Trigonal NaLi2AlF6 from first principles

This crystal was modelled from NaAg2AlF6 (R-3; itself a constructed crystal) by replacing Ag by Li.

Structure relaxed by r2SCAN in our DFT code. Relaxed separately: the hybrid HSE06 (VASP) and PBEsol (our DFT code).

Computing times, on virtual CPUs of a shared AMD EPYC server
Method | k-points | One run
r2SCAN (our DFT code) | 5×5×5 | 18 s on 1 CPU
PBEsol (our DFT code) | 5×5×5 | 12 s on 1 CPU
MS-B86bl (VASP) | 5×5×5 | not given
r2SCAN+rVV10 (our DFT code) | 5×5×5 | 37 s on 1 CPU
r2SCAN0 (our DFT code) | 3×3×3 | 32 s on 1 CPU
HSE06 (VASP) | 3×3×3 | not given
RPA@r2SCAN (VASP) | n/a | not given
One run is the wall time to compute the 10-atom cell from scratch, at fixed geometry with those k-points, plus any analysis of its bands, orbitals and charges, which differs between methods. Semilocal runs correct the energies, forces and stresses of r2SCAN0 (our DFT code) and HSE06 (VASP) for a coarse k-mesh, and a single run's time leaves them out. The RPA's time for a cell covers about twenty starts of its program, on the primitive cell and several k-meshes, which count as one run.

The HSE06 k-mesh is coarse, which can put its gap about 0.05 eV off.

The crystal is trigonal (R-3). Its primitive cell in fractional coordinates:
a, b, c = 5.391, 5.391, 5.391 Å; α, β, γ = 57.19°, 57.19°, 57.19°
F 0.3083 0.5614 0.8708
F 0.6917 0.4386 0.1292
F 0.8708 0.3083 0.5614
F 0.1292 0.6917 0.4386
F 0.5614 0.8708 0.3083
F 0.4386 0.1292 0.6917
Na 0 0 0
Al 0.5 0.5 0.5
Li 0.2884 0.2884 0.2884
Li 0.7116 0.7116 0.7116

Na has 6 F at 2.26 Å; Li has 6 F at 1.89 to 2.29 Å; Al has 6 F at 1.81 Å.

Property | Method and value
Band gap (eV) | r2SCAN gives 8.68, HSE06 gives 9.92, PBEsol gives 7.54
Formation energy (eV/atom) | r2SCAN gives −3.434, HSE06 gives −3.328, PBEsol gives −3.183
Volume per atom (Å³) | r2SCAN gives 10.36, HSE06 gives 10.57, PBEsol gives 10.55
Mean static permittivity | r2SCAN gives 7.0, PBEsol gives 7.7
Bulk modulus (GPa) | PBEsol gives 60
Harmonic-mean electron mass (m_e) | r2SCAN gives 0.643, HSE06 gives 0.634, PBEsol gives 0.638

In r2SCAN the gap is indirect; the valence edge is mainly F p; the conduction edge is mainly Li s, Na s and F s. The cohesive energies that follow leave out zero-point motion and spin-orbit coupling. Auxiliary-field quantum Monte Carlo (AFQMC, in our DFT code with VASP) gives a cohesive energy of 4.77 ± 0.07 eV/atom at the r2SCAN geometry, while PBEsol gives 4.83, r2SCAN gives 4.72, Hartree-Fock gives 3.60 and the RPA on Hartree-Fock's orbitals gives 4.56.

At 0 K, r2SCAN finds no imaginary vibration at the zone centre. The RPA's numerical error is about 5 meV per atom in a crystal with a clear gap and 15 in one without, or at times three times that, so it doesn't resolve smaller differences. In RPA@r2SCAN (VASP), at the r2SCAN geometry, this crystal's formation energy from the elements is −3.425 eV/atom.